Relaxed crystal structures

Cu2SiSeS2 (Imm2), relaxed in r2SCAN+rVV10:
{"group": "Imm2", "cell": {"a": 3.731, "b": 11.012, "c": 5.346}, "sites": [["Cu", "4d", 0, 0.3255, 0], ["Si", "2a", 0, 0, 0.0597], ["Se", "2b", 0, 0.5, 0.2842], ["S", "4d", 0, 0.1636, 0.2634]]}

Na2SiS3 (Cmc21), relaxed in r2SCAN+rVV10:
{"group": "Cmc2_1", "cell": {"a": 12.87, "b": 7.603, "c": 5.759}, "sites": [["Na", "8b", 0.1633, 0.1548, 0], ["Si", "4a", 0, 0.3419, 0.4415], ["S", "4a", 0, 0.388, 0.0649], ["S", "8b", 0.1375, 0.208, 0.5123]]}
